Relaxed structures: amorphous W67Mo22B11

A learned potential made each cell by melting and quenching, and DFT then relaxed it at 0 K.

A cell of the glass, with its volume free (B10Mo22W66), relaxed in r2SCAN:
98
Lattice="11.4474 0 0 0 11.4474 0 0 0 11.4474" pbc="T T T"
W 1.656 5.514 0.142
W 4.386 7.37 0.337
Mo 6.722 9.594 0.317
W 10.243 6.216 0.668
W 9.818 10.693 0.666
W 3.803 4.23 0.763
Mo 1.624 7.979 0.935
Mo 8.272 4.027 1.093
W 7.6 7.057 1.13
Mo 5.851 2.647 1.161
W 3.939 10.036 1.192
W 7.989 1.09 1.327
W 11.198 4.004 1.474
Mo 0.328 1.234 1.615
W 3.163 1.326 1.746
Mo 1.166 10.339 1.873
W 10.254 8.326 2.25
W 8.096 9.902 2.506
Mo 5.873 0.212 2.636
W 6.069 5.454 2.575
W 3.332 5.973 2.581
W 5.529 8.503 2.667
Mo 0.499 6.303 2.816
Mo 9.798 2.474 3.019
W 1.849 3.615 3.095
W 9.165 5.411 3.157
W 2.877 8.404 3.301
W 4.476 3.23 3.396
W 7.089 3.07 3.537
W 10.393 11.095 3.576
Mo 7.792 7.616 3.906
W 3.668 10.857 3.9
W 0.994 1.268 4.189
B 3.239 1.641 4.217
B 9.566 9.014 4.19
W 8.016 0.702 4.328
W 0.469 8.942 4.331
B 3.393 4.923 4.602
W 11.232 4.242 4.704
B 4.588 9.016 4.739
W 4.762 6.84 4.839
W 6.672 9.928 4.803
B 8.96 3.692 4.851
Mo 1.71 6.364 5.019
W 7.346 5.37 5.158
W 10.143 7.041 5.318
W 5.473 1.194 5.363
W 10.014 1.734 5.693
Mo 5.192 4.055 5.729
W 2.403 3.223 5.879
W 2.827 8.697 6.108
W 9.405 9.749 6.204
W 3.077 0.511 6.269
B 0.92 1.504 6.416
Mo 7.424 2.786 6.45
W 0.629 10.787 6.356
B 5.684 6.052 6.614
W 7.251 7.665 6.648
W 9.377 4.855 6.831
W 5.097 10.046 6.759
Mo 3.385 5.607 6.981
Mo 7.728 0.354 7.292
W 0.513 5.795 7.274
W 0.414 8.327 7.296
W 0.113 3.296 7.356
Mo 4.522 3.009 7.864
W 10.602 0.825 8.031
W 4.816 7.636 7.958
W 6.829 5.062 8.168
W 9.316 7.261 8.151
W 2.729 9.978 8.438
W 1.975 1.349 8.522
W 4.968 0.511 8.578
W 9.089 2.911 8.588
W 7.315 9.556 8.564
B 0.716 10.734 8.654
Mo 10.007 9.831 8.831
W 2.171 4.125 8.958
Mo 2.52 7.356 9.281
B 0.06 2.458 9.432
W 4.309 5.492 9.736
W 6.776 2.694 9.752
W 11.107 4.599 9.809
Mo 11.321 7.134 9.878
W 6.697 7.28 9.858
Mo 4.892 9.559 9.882
Mo 8.296 0.22 9.985
Mo 8.703 5.345 10.116
W 4.107 2.441 10.376
W 0.023 0.478 10.518
W 0.671 9.411 10.453
W 9.039 8.454 10.847
B 2.922 9.057 10.772
W 2.767 11.44 10.756
W 5.553 0.382 11.242
W 9.799 2.35 11.193
W 6.25 4.925 11.219
W 1.51 2.733 11.262

A cell of the glass, with its volume free (B12Mo22W68), relaxed in r2SCAN:
102
Lattice="11.555 0 0 0 11.555 0 0 0 11.555" pbc="T T T"
W 0.434 4.651 0.117
W 2.453 8.841 0.15
Mo 11.35 7.432 0.2
Mo 4.741 10.341 0.187
W 1.124 2.034 0.5
Mo 3.201 3.603 0.582
W 4.664 5.718 0.823
W 9.644 9.653 0.836
W 0.545 10.652 0.808
W 10.056 0.875 1.117
Mo 8.356 7.103 1.117
Mo 2.876 0.261 1.17
Mo 5.313 1.576 1.158
B 7.022 5.082 1.234
W 5.483 8.107 1.347
W 7.506 11.547 1.35
W 7.791 2.82 1.691
W 2.01 6.393 1.7
W 10.348 3.33 2.023
B 8.604 5 2.079
W 10.684 6.01 2.299
B 9.736 8.179 2.522
W 0.345 8.596 2.542
B 3.363 4.654 2.586
W 7.592 9.148 2.572
W 4.949 11.04 2.813
W 5.53 4.174 2.893
W 2.856 8.908 2.943
W 0.437 1.328 2.976
Mo 3.409 2.257 3.02
W 1.204 4.114 2.972
W 7.033 6.387 3.422
W 4.184 6.621 3.377
W 9.869 10.433 3.438
W 6.3 1.777 3.702
Mo 9.074 1.425 3.901
Mo 2.145 11.244 3.855
Mo 5.394 8.785 4.065
W 8.767 4.476 4.217
B 10.933 5.314 4.372
W 1.246 6.599 4.422
W 7.156 11.002 4.444
W 10.08 7.508 4.653
B 3.732 10.068 4.849
B 4.551 2.816 4.908
Mo 10.936 3.132 4.902
W 3.33 4.714 4.948
W 0.519 9.316 5.107
W 2.036 2.373 5.265
Mo 4.305 0.636 5.36
W 0.022 0.41 5.475
Mo 6.32 4.111 5.53
W 7.731 8.68 5.508
W 3.146 8.036 5.765
W 5.508 6.884 5.996
B 9.519 1.601 6.057
W 9.271 10.855 6.144
Mo 8.03 6.251 6.18
Mo 6.993 1.258 6.353
Mo 5.391 9.799 6.536
B 4.714 5.02 6.642
W 10.523 5.458 6.561
Mo 8.652 3.556 6.919
W 2.592 10.37 6.911
Mo 0.619 7.662 7.041
W 1.295 4.43 7.074
W 4.115 3.022 7.245
W 11.284 2.317 7.378
W 9.741 8.418 7.591
W 2.087 1.248 7.767
W 3.249 6.038 7.828
B 4.399 8.063 7.782
W 11.553 10.681 7.765
W 4.687 0.507 8.021
W 6.282 5.131 8.221
W 7.48 10.328 8.175
W 8.97 1.154 8.28
Mo 6.75 7.876 8.261
Mo 6.443 2.516 8.643
W 8.896 5.885 8.672
W 2.283 8.497 8.814
W 0.018 6.238 9.235
W 4.7 9.879 9.214
W 10.387 3.729 9.316
Mo 1.78 3.463 9.418
B 7.985 3.996 9.505
W 4.293 4.542 9.782
W 11.328 1.013 9.893
W 11.533 9.332 9.929
W 2.2 11.235 9.908
W 4.677 7.42 10.049
W 3.915 1.753 10.227
W 9.161 7.918 10.189
W 9.229 10.897 10.2
W 6.516 0.432 10.294
Mo 2.337 6.229 10.644
W 6.894 6.174 10.632
W 8.58 2.084 10.753
W 7.025 9.24 10.974
W 6.245 3.556 11.212
B 10.648 2.756 11.357
W 9.203 4.908 11.41

A cell of the glass, with its volume free (B10Mo22W66), relaxed in r2SCAN:
98
Lattice="11.4556 0 0 0 11.4556 0 0 0 11.4556" pbc="T T T"
W 4.981 0.334 0.136
Mo 1.52 3.581 0.298
W 4.79 9.098 0.512
W 3.744 6.361 0.572
W 1.729 9.811 0.62
B 1.744 7.5 0.659
Mo 8.099 8.593 0.719
W 5.717 4.696 0.818
B 7.072 0.916 1.037
W 2.677 1.395 1.114
W 10.541 4.715 1.101
B 10.164 0.193 1.36
W 7.854 3.128 1.662
W 11.132 7.633 1.737
W 10.676 2.255 1.798
Mo 8.378 5.885 1.762
W 6.761 10.41 2.045
W 6.004 7.24 2.078
W 1.605 5.737 2.225
W 3.492 3.799 2.349
W 0.724 0.057 2.377
W 5.446 1.888 2.382
W 2.904 8.305 2.467
W 3.904 10.909 2.535
W 9.796 9.969 2.692
B 0.596 9.23 2.868
W 8.303 0.893 3.023
Mo 0.905 3.264 3.346
Mo 8.173 7.918 3.488
Mo 6.515 4.688 3.554
Mo 4.11 6.04 3.581
W 10.873 5.761 3.745
W 9.204 3.533 3.769
Mo 5.302 9.028 3.771
Mo 2.783 1.199 4.115
B 6.913 2.461 4.276
W 1.439 7.506 4.444
W 5.734 0.389 4.714
W 10.911 1.283 4.741
W 0.704 10.407 4.698
W 4.525 3.128 4.778
W 8.009 10.334 4.751
W 10.321 8.426 4.87
W 6.371 6.93 5.122
W 3.209 10.198 5.136
W 2.14 4.858 5.225
W 10.896 3.846 5.715
W 8.974 6.106 5.656
W 3.748 7.656 5.68
W 8.477 1.435 5.786
Mo 7.621 4.046 6.069
Mo 1.792 2.411 6.152
W 4.917 5.184 6.427
W 0.022 6.271 6.466
W 5.606 9.635 6.469
W 7.948 8.455 6.602
W 6.005 2.271 6.738
W 0.873 8.775 6.773
Mo 10.068 10.445 6.769
W 3.875 0.531 7.112
B 7.021 5.995 7.086
Mo 1.235 0.111 7.202
B 10.045 7.982 7.189
W 10.789 2.078 7.546
W 2.445 6.442 7.663
W 7.425 11.172 7.671
Mo 3.607 3.447 7.812
W 3.158 9.364 7.786
W 9.62 4.511 8.114
W 5.44 7.331 8.077
Mo 1.043 4.331 8.42
W 8.181 2.189 8.643
B 7.004 9.011 8.562
W 8.321 6.73 8.696
W 6.388 4.425 8.764
W 5.323 1.307 9.048
W 11.333 7.251 8.952
W 9.981 0.246 9.122
W 9.162 9.199 9.095
W 1.974 1.923 9.215
Mo 5.167 9.83 9.329
W 0.573 9.899 9.289
W 4.063 5.5 9.528
Mo 2.618 8.147 9.996
Mo 2.894 11.131 10.004
Mo 10.746 3.064 10.155
B 4.708 7.663 10.236
W 7.338 10.91 10.542
W 8.371 4.449 10.683
W 1.045 5.848 10.746
W 3.978 3.169 10.846
W 6.619 6.775 10.786
W 6.565 2.423 10.931
Mo 9.72 6.854 10.967
B 0.431 8.196 11.014
Mo 0.423 0.731 11.135
Mo 9.037 1.392 11.382
W 10.243 9.885 11.454

A cell of the glass, with its volume free (B12Mo22W68), relaxed in r2SCAN:
102
Lattice="11.5752 0 0 0 11.5752 0 0 0 11.5752" pbc="T T T"
W 11.144 2.795 0.306
W 3.727 10.942 0.313
W 5.854 9.5 0.384
Mo 10.714 0.034 0.461
W 1.632 0.894 0.486
Mo 8.273 10.835 0.583
W 6.152 0.911 0.721
W 3.946 2.426 0.688
W 9.144 4.696 0.693
W 7.994 7.64 0.771
W 0.958 9.351 0.871
W 10.772 7.045 1.012
W 4.986 7.145 1.258
W 1.756 3.769 1.537
W 2.024 6.619 1.465
Mo 6.699 3.309 1.589
W 9.073 2.103 1.927
W 4.324 4.753 1.919
B 5.23 10.914 2.203
W 3.458 9.272 2.334
W 9.733 9.328 2.385
B 9.853 0.086 2.505
W 11.14 4.943 2.537
W 6.893 5.723 2.47
W 0.118 1.722 2.668
W 2.976 0.257 2.82
B 8.686 4.32 2.874
Mo 6.528 8.713 2.901
W 0.469 10.705 2.997
W 7.518 11.445 3.053
W 5.344 1.574 3.349
W 0.619 7.849 3.299
W 9.192 6.826 3.354
W 2.9 2.722 3.627
W 2.232 5.462 4.026
Mo 3.958 7.544 4.049
W 7.626 2.661 4.07
W 5.193 4.574 4.346
W 4.987 10.567 4.434
W 0.489 3.4 4.644
W 9.826 0.283 4.743
W 8.283 9.455 4.71
W 6.704 6.899 4.87
Mo 2.094 9.845 4.876
Mo 1.11 0.703 5.111
W 11.032 6.056 5.112
Mo 8.226 4.863 5.298
W 10.955 9.351 5.293
Mo 3.615 1.051 5.621
W 7.235 0.471 5.696
B 10.951 1.803 6.001
W 3.058 4.068 6.096
W 1.755 7.046 6.051
Mo 6.129 8.987 6.149
W 5.833 2.931 6.2
W 8.993 7.504 6.26
B 8.083 2.678 6.37
B 0.915 4.785 6.419
W 4.411 6.442 6.392
B 6.307 5.195 6.525
W 10.219 3.911 6.622
B 11.208 7.676 6.678
Mo 3.59 9.252 6.664
Mo 11.298 11.238 7.261
Mo 0.951 2.509 7.411
W 5.152 11.352 7.404
W 8.009 10.264 7.561
W 9.49 1.56 7.693
W 1.151 9.021 7.745
W 2.274 0.182 7.898
Mo 7.086 6.934 7.898
W 3.838 2.51 7.978
B 5.002 7.989 7.963
W 7.763 4.255 8.142
Mo 11.322 6.046 8.09
W 6.835 1.598 8.224
W 2.051 4.909 8.506
W 5.055 4.902 8.508
Mo 10.226 8.695 8.468
B 6.118 9.28 8.479
Mo 2.998 7.25 8.699
Mo 3.919 9.802 9.292
W 10.417 3.743 9.436
Mo 9.386 11.165 9.525
W 11.462 1.189 9.647
Mo 7.872 8.694 9.947
W 6.481 11.172 9.917
W 4.057 0.97 9.996
B 3.995 3.359 10.063
W 9.422 6.38 10.069
W 5.404 7.532 10.116
W 1.329 10.545 10.092
W 1.857 2.824 10.171
B 8.354 4.23 10.238
W 0.76 7.557 10.171
W 6.161 3.058 10.35
W 8.623 1.999 10.703
W 3.491 5.307 11.014
Mo 6.743 5.607 11.013
Mo 0.466 5.167 11.069
W 10.229 9.088 11.105
W 3.129 8.295 11.26

A cell of the glass, with its volume free (B10Mo22W66), relaxed in r2SCAN:
98
Lattice="11.4551 0 0 0 11.4551 0 0 0 11.4551" pbc="T T T"
W 9.469 9.487 0.06
W 1.344 9.698 0.218
W 2.336 6.95 0.379
W 8.246 1.274 0.573
W 4.43 4.706 0.774
W 5.494 0.515 0.908
W 10.546 2.935 1.118
Mo 1.863 3.652 1.146
W 10.692 0.149 1.369
W 2.648 0.282 1.419
Mo 7.861 7.852 1.441
W 9.206 5.278 1.516
W 5.194 7.252 1.515
B 11.106 9.49 1.513
W 0.115 7.406 1.711
Mo 7.279 3.386 1.954
W 7.934 10.683 2.191
W 4.038 2.333 2.31
Mo 3.011 8.795 2.278
W 5.528 9.83 2.521
W 2.669 6.037 2.807
W 0.775 1.636 2.944
Mo 0.293 4.998 3.046
W 6.971 5.696 3.073
W 1.029 10.135 3.119
W 8.832 1.686 3.227
Mo 9.793 9.154 3.155
W 6.199 1.049 3.644
W 4.701 4.58 3.685
W 9.645 6.744 3.7
W 3.641 0.099 3.981
W 9.509 4.051 4.099
W 7.078 8.137 4.05
Mo 2.316 3.33 4.194
Mo 4.324 7.524 4.241
W 10.312 11.377 4.318
W 1.087 7.826 4.511
B 2.88 9.407 4.487
B 4.525 2.326 4.567
W 7.686 10.651 4.91
Mo 6.838 3.495 5.017
B 0.272 4.049 5.094
B 11.136 9.499 5.087
Mo 2.278 5.535 5.444
W 5.219 9.879 5.484
W 11.284 1.914 5.669
W 8.082 5.916 5.72
W 1.362 10.78 5.689
W 8.42 1.613 5.935
W 10.974 6.027 5.882
W 9.259 8.639 5.867
Mo 2.695 1.548 5.964
Mo 5.408 5.946 6.217
W 5.559 1.196 6.336
Mo 4.286 3.683 6.378
Mo 3.124 8.341 6.439
B 1.391 7.089 6.739
W 6.805 8.044 6.911
W 10.049 11.001 6.987
Mo 9.417 4.039 7.132
Mo 1.264 3.613 7.158
W 0.148 8.784 7.326
Mo 3.7 10.994 7.324
W 7.017 10.772 7.577
W 3.254 6.114 7.925
W 1.159 0.602 8.043
W 9.4 6.922 7.982
Mo 10.246 1.825 8.204
W 7.225 2.487 8.183
W 0.456 5.818 8.342
B 5.501 6.71 8.31
W 3.307 2.247 8.501
W 7.385 5.35 8.59
W 4.879 9.073 8.625
Mo 8.992 9.287 8.808
Mo 4.988 4.424 9.126
W 2.242 8.713 9.183
W 5.446 0.596 9.327
B 9.943 5.096 9.277
W 8.497 0.467 9.536
W 0.034 3.39 9.727
B 1.966 6.601 9.747
W 6.938 7.887 9.835
W 11.202 10.86 9.828
W 2.982 11.193 9.988
W 2.472 4.466 10.093
Mo 11.372 7.894 10.061
W 4.379 6.779 10.277
W 8.897 3.496 10.442
B 10.216 1.465 10.733
W 6.381 2.872 10.706
W 9.12 6.691 10.706
Mo 6.803 10.244 10.891
W 3.856 2.257 11.042
W 1.106 1.394 11.126
W 4.279 9.361 11.345
W 11.377 5.377 11.357
W 6.808 5.445 11.45

A cell of the glass, with its volume free (B12Mo22W68), relaxed in r2SCAN:
102
Lattice="11.5789 0 0 0 11.5789 0 0 0 11.5789" pbc="T T T"
Mo 2.363 1.373 0.037
B 9.427 1.629 0.166
W 9.291 6.98 0.233
Mo 3.278 7.591 0.173
W 6.569 10.35 0.159
W 3.17 4.788 0.333
B 5.091 6.107 0.28
Mo 3.261 10.356 0.423
W 4.665 2.64 0.537
W 0.768 6.192 0.757
W 11.46 1.846 1.02
W 9.601 11.164 0.985
B 5.268 4.701 1.292
W 7.19 6.037 1.604
Mo 10.187 4.686 1.829
W 10.777 8.808 1.76
W 8.066 8.88 1.823
Mo 6.923 3.38 2.026
W 1.292 3.923 2.113
W 1.97 8.561 2.134
W 5.06 9.285 2.11
W 0.857 11.157 2.118
Mo 5.045 0.754 2.17
W 9.055 2.106 2.376
W 4.629 6.582 2.4
Mo 7.45 11.456 2.49
W 2.528 1.663 2.656
Mo 4.287 3.74 3.102
W 2.265 6.122 3.252
Mo 11.296 6.675 3.303
W 8.831 7.073 3.506
W 3.191 10.653 3.574
Mo 10.145 11.309 3.624
W 11.354 2.097 3.749
W 9.07 4.366 4.194
W 6.346 7.802 4.186
W 0.504 9.242 4.211
W 6.755 2.103 4.342
W 6.59 5.161 4.269
W 5.898 10.572 4.399
B 8.041 0.234 4.588
W 0.08 4.552 4.748
Mo 3.671 8.405 4.675
W 8.523 9.591 4.829
W 4.186 1.206 4.883
Mo 1.44 0.352 5.009
W 2.337 3.432 4.987
W 4.094 5.93 5.107
W 9.036 1.879 5.887
W 4.999 3.491 5.906
Mo 1.427 6.505 6.103
W 10.706 11.084 6.169
W 8.371 7.061 6.26
W 10.917 8.197 6.289
W 0.043 2.143 6.479
W 7.836 4.13 6.488
Mo 7.024 0.049 6.609
W 1.705 9.618 6.578
W 4.102 10.668 6.601
B 6.658 2.294 6.816
W 10.284 5.338 6.806
W 6.242 9.007 6.799
Mo 5.944 6.213 6.948
W 2.619 1.851 7.14
B 1.023 0.186 7.333
W 3.306 4.811 7.43
W 3.542 7.716 7.411
Mo 9.025 9.732 7.605
B 9.02 0.556 7.774
Mo 0.853 4.146 7.925
W 5.029 1.231 8.011
B 0.983 7.969 8
W 5.733 3.977 8.354
W 10.025 3.044 8.555
B 5.528 7.642 8.611
Mo 10.308 7.435 8.652
W 0.02 10.126 8.679
W 7.626 2.129 8.844
W 7.704 7.875 8.85
W 8.344 5.227 8.931
W 7.187 10.941 9.133
W 2.667 11.461 9.118
W 0.558 1.435 9.193
B 6.354 6.121 9.222
Mo 1.655 6.139 9.365
W 4.884 9.58 9.42
W 3.236 3.131 9.585
W 2.406 8.887 9.573
W 4.223 6.19 9.661
Mo 9.689 0.308 9.934
B 5.612 2.453 10.029
W 10.734 5.445 10.13
W 4.823 0.439 10.573
B 10.54 2.339 10.587
Mo 9.225 9.375 10.665
W 0.812 3.659 10.843
W 6.304 4.472 10.841
W 0.187 8.133 10.787
W 6.325 7.774 11.1
Mo 0.516 10.723 11.202
W 8.909 3.744 11.261
W 7.243 1.491 11.552
